Relaxed surfaces of FeSb8F64B7 (Cm)

Miller indices refer to the conventional cell with roughly a = 11.5 Å, b = 13.1 Å, c = 13.7 Å, beta = 90.8°. A slab's termination, or an adsorbate's site, needn't be the most stable one. Unless it was free, the lattice is the bulk crystal's, which may come from another functional.

A (111) slab (14 B, 128 F, 2 Fe and 16 Sb atoms, net moment 10 μB), relaxed in r2SCAN+rVV10 with the first 87 atoms held:
160
Lattice="8.6865 0 0 1.0196 16.2283 0 0 0 31.5724" pbc="T T F"
F 3.825 3.175 12.02
F 2.374 15.505 11.978
F 8.587 11.255 12.099
F 3.984 11.177 12.217
F 1.59 7.194 12.3
F 6.178 15.017 12.342
F 7.672 3.219 12.576
B 5.323 14.056 12.61
F 6.094 12.696 12.802
F 1.647 13.123 12.841
F 7.742 0.311 12.897
Sb 2.419 2.378 12.946
F 3.947 8.369 12.913
F 1.725 4.327 13.14
Sb 0.979 14.927 13.089
F 3.385 0.855 13.319
F 6.043 4.689 13.398
F 8.101 8.9 13.4
B 6.801 3.328 13.553
F 4.411 14.143 13.552
F 1.86 10.173 13.784
F 5.929 2.395 13.863
F 8.187 6.174 13.935
F 1.038 1.974 14.116
F 3.349 5.699 14.106
F 8.245 14.175 14.056
B 2.467 4.758 14.407
F 5.712 10.191 14.393
F 3.192 3.417 14.571
F 1.941 15.3 14.633
F 5.81 7.242 14.716
F 7.529 3.803 14.844
Sb 9.219 9.355 14.787
Sb 6.763 5.696 15.017
F 1.533 7.828 15.028
F 8.397 11.222 14.962
F 6.269 16.009 15.015
F 4.08 11.656 15.197
F 1.6 4.917 15.395
B 4.829 10.338 15.368
F 7.611 0.975 15.676
F 3.977 9.371 15.674
F 6.179 13.189 15.695
F 1.334 12.689 15.824
F 5.417 4.865 15.98
F 7.909 8.822 16.064
F 2.74 0.883 16.171
B 9.16 11.765 16.189
F 1.259 10.412 16.371
Sb 6.237 0.078 16.54
F 3.804 14.215 16.461
F 7.708 6.14 16.582
F 5.556 10.791 16.644
F 5.449 1.982 16.804
F 3.525 6.738 16.778
Sb 4.794 12.709 16.839
F 8.255 14.799 16.889
F 1.117 2.351 16.996
B 1.861 1.01 17.145
F 8.311 11.921 17.179
F 1 0.061 17.456
F 3.232 3.866 17.5
F 1.116 7.725 17.614
F 5.816 7.834 17.609
F 3.401 11.877 17.746
F 5.873 15.786 17.673
F 7.033 3.38 17.797
B 6.179 2.408 18.079
F 6.937 1.083 18.218
F 0.848 4.875 18.246
Fe 8.173 7.797 18.272
F 2.597 1.466 18.434
Sb 4.294 7.027 18.423
F 5.774 13.022 18.367
F 3.55 8.932 18.54
Sb 1.845 3.37 18.634
F 5.179 5.447 18.749
F 7.595 9.629 18.662
F 1.315 13.668 18.673
F 5.309 2.521 19.071
F 1.235 10.863 19.231
F 3.705 14.762 19.273
F 7.448 6.612 19.352
F 2.844 6.534 19.47
F 0.451 2.552 19.553
F 5.038 10.374 19.595
B 4.183 9.414 19.863
F 6.943 14.802 7.209
F 6.462 4.46 7.659
F 4.266 0.043 7.963
B 6.049 14.96 8.163
F 8.747 5.699 8.366
F 6.314 1.633 8.49
F 5.203 13.992 8.473
F 3.828 5.512 8.898
F 3.887 2.581 9.156
Sb 7.406 4.744 9.22
F 6.748 15.45 9.449
F 8.44 3.24 9.472
F 6.56 6.604 9.534
Sb 4.924 1.121 9.609
F 4.647 11.381 9.553
F 2.242 7.006 9.748
F 1.742 12.281 9.798
B 2.979 5.662 9.896
F 2.108 4.72 10.214
F 4.348 8.522 10.235
F 6.025 4.136 10.312
F 6.992 12.452 10.37
F 3.523 0.284 10.493
F 8.121 8.012 10.551
B 7.289 7.026 10.822
F 8.07 5.701 10.927
F 1.985 9.528 10.987
F 5.883 1.449 11.147
Fe 9.348 12.49 11.148
F 3.733 6.109 11.162
Sb 5.46 11.657 11.18
F 4.69 13.559 11.285
F 1.436 2.081 11.415
Sb 2.979 8.018 11.386
F 8.749 14.314 11.386
F 6.322 10.059 11.473
F 6.416 7.102 11.812
F 7.546 14.838 19.818
F 4.963 8.046 20.045
F 2.841 3.701 20.146
F 9.217 8.471 20.051
F 7.628 11.875 20.182
Sb 2.298 13.97 20.208
Sb 8.538 10.266 20.362
F 1.596 15.904 20.406
F 6.987 4.222 20.611
F 3.271 12.447 20.573
F 4.887 0.03 20.694
F 3.282 9.495 20.808
B 6.678 14.913 20.814
F 0.746 5.349 20.999
F 5.823 13.947 21.075
F 6.987 1.52 21.246
F 7.128 9.463 21.292
F 2.206 1.058 21.353
F 0.931 13.535 21.379
B 1.338 0.112 21.678
F 3.087 14.999 21.817
F 0.827 10.64 21.891
Sb 8.059 4.667 22.047
F 4.626 2.546 22.083
F 7.399 15.333 22.096
F 7.385 6.602 22.16
Sb 5.595 1.002 22.366
F 0.352 3.159 22.479
F 0.492 0.263 22.676
F 9.12 7.987 22.929
F 4.225 0.121 23.253
F 6.72 4.274 23.272
B 8.221 7.125 23.355
F 8.906 5.752 23.574
F 6.559 1.31 23.909
F 7.423 7.39 24.366

A (021) slab (14 B, 128 F, 2 Fe and 16 Sb atoms, net moment 10 μB), relaxed in r2SCAN+rVV10 with the first 84 atoms held:
160
Lattice="11.4507 0 0 5.5437 15.1494 0 0 0 29.4736" pbc="T T F"
F 4.578 4.275 11.707
F 6.819 4.285 11.696
F 6.496 12.236 11.855
F 10.187 12.268 11.87
F 12.427 12.314 11.892
F 15.52 12.412 11.939
B 11.42 5.251 12.092
B 5.694 5.216 12.165
F 11.347 10.266 12.192
F 8.43 9.845 12.277
F 14.408 9.936 12.298
F 5.632 9.781 12.417
F 5.719 2.082 12.646
Sb 5.482 13.729 12.568
Sb 11.271 13.866 12.634
F 11.422 2.173 12.729
F 2.838 2.237 13.034
F 8.59 2.264 13.045
F 6.942 14.763 13.063
F 9.768 14.827 13.093
F 12.757 14.848 13.103
F 15.561 14.86 13.109
F 12.816 7.987 13.197
F 9.953 7.905 13.311
F 11.41 5.359 13.411
F 5.703 5.282 13.488
F 4.228 7.832 13.464
F 7.091 7.794 13.6
F 2.794 5.448 13.802
F 8.592 5.466 13.818
Sb 8.522 8.915 13.879
Sb 14.248 8.907 13.894
F 8.355 12.476 14.237
F 5.463 12.82 14.209
F 11.264 12.879 14.21
B 2.823 2.308 14.351
B 8.59 2.323 14.358
F 14.124 12.495 14.391
F 7.334 10.396 14.644
F 13.059 10.434 14.565
F 9.575 10.507 14.591
F 3.85 10.462 14.685
F 1.695 3.255 14.803
F 3.94 3.281 14.816
F 7.44 3.282 14.816
F 9.695 3.311 14.83
B 8.394 11.443 15.049
F 2.838 1.239 15.122
F 8.59 1.265 15.137
B 14.119 11.406 15.126
F 5.719 0.84 15.246
F 11.422 0.961 15.264
F 11.358 8.314 15.486
Sb 2.8 4.825 15.554
Sb 8.532 4.834 15.558
F 14.155 8.246 15.624
F 8.683 8.319 15.681
F 4.259 5.842 16.039
F 12.737 5.781 16.01
F 7.086 5.863 16.049
F 5.622 8.444 16.005
F 9.967 5.932 16.083
F 7.011 14.092 16.306
F 15.475 14.091 16.331
F 14.08 11.423 16.439
F 8.399 11.554 16.358
F 12.736 14.048 16.398
F 9.75 14.067 16.381
F 11.188 11.617 16.725
F 5.539 11.655 16.77
Sb 11.246 15.034 16.845
Sb 5.521 15.059 16.792
F 2.794 3.854 17.139
F 8.592 3.877 17.142
Fe 10.672 8.014 17.078
F 5.703 3.505 17.206
F 11.41 3.493 17.315
B 5.597 8.532 17.325
F 4.578 1.487 17.541
F 1.094 1.468 17.591
F 6.819 1.485 17.556
F 10.303 1.458 17.601
F 4.461 9.451 17.764
F 6.702 9.497 17.786
F 2.929 4.914 7.243
F 8.559 4.91 7.268
F 8.509 8.181 7.781
F 14.341 8.241 7.904
B 2.885 5.088 8.542
B 8.543 5.107 8.567
F 7.399 6.083 8.937
F 13.175 6.065 8.902
F 3.976 6.097 8.976
F 9.646 6.106 8.964
F 11.424 3.681 9.363
F 5.689 3.777 9.363
F 2.861 4.076 9.388
F 8.542 4.097 9.42
F 5.184 11.12 9.489
Sb 14.243 7.641 9.649
Sb 8.495 7.71 9.571
F 7 8.737 9.946
F 9.946 8.766 9.994
F 12.773 8.668 10.076
F 11.349 11.255 10.111
F 4.205 8.736 10.2
F 4.236 1.737 10.397
F 7.169 1.747 10.379
F 1.438 1.704 10.478
F 9.937 1.715 10.478
F 5.454 14.411 10.831
Sb 5.702 2.731 10.901
Sb 11.416 2.705 10.949
F 11.268 14.479 10.882
F 2.814 6.697 11.241
F 8.472 6.852 11.218
Fe 5.027 10.885 11.21
F 11.415 6.32 11.308
F 5.682 6.309 11.417
B 11.325 11.346 11.425
F 10.296 4.301 11.658
F 12.539 4.304 11.662
F 12.201 9.404 17.726
F 9.78 9.588 17.819
B 5.692 2.438 17.995
B 11.422 2.404 18.071
F 5.622 7.445 18.078
F 2.738 6.824 18.187
F 8.653 7.072 18.214
F 11.314 6.924 18.302
Sb 11.2 10.904 18.467
Sb 5.538 11.05 18.536
F 5.536 14.405 18.528
F 11.241 14.495 18.613
F 12.664 11.934 18.95
F 7.008 12.047 19.02
F 9.834 12.038 19.006
F 15.51 12.039 19.005
F 7.015 5.178 19.167
F 5.689 2.551 19.304
F 11.421 2.471 19.383
F 12.804 4.885 19.518
F 9.864 5.006 19.543
F 4.258 5.051 19.53
Sb 8.437 6.129 19.848
Sb 2.74 6.048 19.877
F 14.106 9.669 19.906
F 5.532 10.042 20.097
F 11.18 9.95 20.077
F 8.372 9.752 20.245
F 3.821 7.714 20.435
F 7.243 7.715 20.379
F 13.026 7.655 20.424
F 9.478 7.695 20.623
B 14.115 8.683 20.786
B 8.289 8.671 20.988
F 8.199 5.579 21.597
F 2.743 5.661 21.689
F 14.103 8.914 22.079
F 8.161 8.714 22.291
